Relaxed crystal structures

Ca2Ta4C5 (P-3m1), relaxed in r2SCAN:
{"group": "P-3m1", "cell": {"a": 3.217, "c": 16.788}, "sites": [["C", "1a", 0, 0, 0], ["Ta", "2d", "1/3", "2/3", 0.0762], ["C", "2d", "2/3", "1/3", 0.1511], ["Ta", "2c", 0, 0, 0.2286], ["C", "2d", "1/3", "2/3", 0.2997], ["Ca", "2d", "2/3", "1/3", 0.3915]]}

Na2Ta6C7 (R-3m), relaxed in r2SCAN:
{"group": "R-3m", "cell": {"a": 3.179, "c": 66.2}, "sites": [["C", "3a", 0, 0, 0], ["Ta", "6c", 0, 0, 0.6863], ["C", "6c", 0, 0, 0.3721], ["Ta", "6c", 0, 0, 0.058], ["C", "6c", 0, 0, 0.7437], ["Ta", "6c", 0, 0, 0.4322], ["C", "6c", 0, 0, 0.1141], ["Na", "6c", 0, 0, 0.8066]]}

Yb2Ta4C5 (P-3m1), relaxed in r2SCAN:
{"group": "P-3m1", "cell": {"a": 3.209, "c": 16.404}, "sites": [["C", "1a", 0, 0, 0], ["Ta", "2d", "1/3", "2/3", 0.079], ["C", "2d", "2/3", "1/3", 0.1545], ["Ta", "2c", 0, 0, 0.2326], ["C", "2d", "1/3", "2/3", 0.3085], ["Yb", "2d", "2/3", "1/3", 0.3964]]}

Sc4Ta4SiC6 (P2/m), relaxed in r2SCAN:
{"group": "P2/m", "cell": {"a": 5.601, "b": 3.216, "c": 11.654, "beta": 98.92}, "sites": [["Si", "1a", 0, 0, 0], ["Sc", "2m", 0.3924, 0, 0.1731], ["Sc", "2n", 0.8965, 0.5, 0.1747], ["C", "2m", 0.7603, 0, 0.2806], ["C", "2n", 0.264, 0.5, 0.2803], ["Ta", "2m", 0.1319, 0, 0.3938], ["Ta", "2n", 0.6333, 0.5, 0.3928], ["C", "1g", 0.5, 0, 0.5], ["C", "1f", 0, 0.5, 0.5]]}

Sc4Hf2Ta4SnC8 (P2/m), relaxed in r2SCAN:
{"group": "P2/m", "cell": {"a": 5.562, "b": 3.228, "c": 15.162, "beta": 98.87}, "sites": [["Sn", "1a", 0, 0, 0], ["Sc", "2m", 0.6865, 0, 0.1542], ["Sc", "2n", 0.1927, 0.5, 0.1591], ["C", "2m", 0.3928, 0, 0.2411], ["C", "2n", 0.8884, 0.5, 0.2384], ["Ta", "2m", 0.0936, 0, 0.3248], ["Ta", "2n", 0.5938, 0.5, 0.3246], ["C", "2m", 0.796, 0, 0.4092], ["C", "2n", 0.295, 0.5, 0.4094], ["Hf", "1g", 0.5, 0, 0.5], ["Hf", "1f", 0, 0.5, 0.5]]}

Sc4Hf6RuC8 (P2/m), relaxed in r2SCAN:
{"group": "P2/m", "cell": {"a": 5.722, "b": 3.285, "c": 14.402, "beta": 96.87}, "sites": [["Ru", "1a", 0, 0, 0], ["Sc", "2m", 0.7331, 0, 0.1337], ["Sc", "2n", 0.2118, 0.5, 0.1318], ["C", "2m", 0.4171, 0, 0.2165], ["C", "2n", 0.9144, 0.5, 0.2199], ["Hf", "2m", 0.1106, 0, 0.3146], ["Hf", "2n", 0.6096, 0.5, 0.3126], ["C", "2m", 0.805, 0, 0.4062], ["C", "2n", 0.3053, 0.5, 0.406], ["Hf", "1g", 0.5, 0, 0.5], ["Hf", "1f", 0, 0.5, 0.5]]}

Lu4Hf2Ta4SiC8 (P2/m), relaxed in r2SCAN:
{"group": "P2/m", "cell": {"a": 5.653, "b": 3.261, "c": 14.712, "beta": 98.15}, "sites": [["Si", "1a", 0, 0, 0], ["Lu", "2m", 0.6981, 0, 0.1376], ["Lu", "2n", 0.203, 0.5, 0.1426], ["C", "2m", 0.4047, 0, 0.2366], ["C", "2n", 0.8996, 0.5, 0.2335], ["Ta", "2m", 0.0997, 0, 0.3212], ["Ta", "2n", 0.6001, 0.5, 0.3205], ["C", "2m", 0.7999, 0, 0.4074], ["C", "2n", 0.2985, 0.5, 0.4073], ["Hf", "1g", 0.5, 0, 0.5], ["Hf", "1f", 0, 0.5, 0.5]]}

NaYb2Ta7C8 (P-3m1), no spin, relaxed in r2SCAN:
{"group": "P-3m1", "cell": {"a": 3.192, "c": 27.486}, "sites": [["Na", "1a", 0, 0, 0], ["Yb", "2d", "1/3", "2/3", 0.123], ["C", "2d", "2/3", "1/3", 0.1756], ["Ta", "2c", 0, 0, 0.2208], ["C", "2d", "1/3", "2/3", 0.268], ["Ta", "2d", "2/3", "1/3", 0.3137], ["C", "2c", 0, 0, 0.3605], ["Ta", "2d", "1/3", "2/3", 0.4073], ["C", "2d", "2/3", "1/3", 0.4536], ["Ta", "1b", 0, 0, 0.5]]}

NaYb2HfTa7C9 (R3m), no spin, relaxed in r2SCAN:
{"group": "R3m", "cell": {"a": 3.201, "c": 90.523}, "sites": [["Na", "3a", 0, 0, -0.0001], ["Yb", "3a", 0, 0, 0.3707], ["C", "3a", 0, 0, 0.72], ["Ta", "3a", 0, 0, 0.067], ["C", "3a", 0, 0, 0.4147], ["Ta", "3a", 0, 0, 0.7619], ["C", "3a", 0, 0, 0.1093], ["Ta", "3a", 0, 0, 0.4568], ["C", "3a", 0, 0, 0.8041], ["Hf", "3a", 0, 0, 0.1525], ["C", "3a", 0, 0, 0.501], ["Ta", "3a", 0, 0, 0.8484], ["C", "3a", 0, 0, 0.1957], ["Ta", "3a", 0, 0, 0.5429], ["C", "3a", 0, 0, 0.8906], ["Ta", "3a", 0, 0, 0.2382], ["C", "3a", 0, 0, 0.5852], ["Ta", "3a", 0, 0, 0.9328], ["C", "3a", 0, 0, 0.2799], ["Yb", "3a", 0, 0, 0.6291]]}
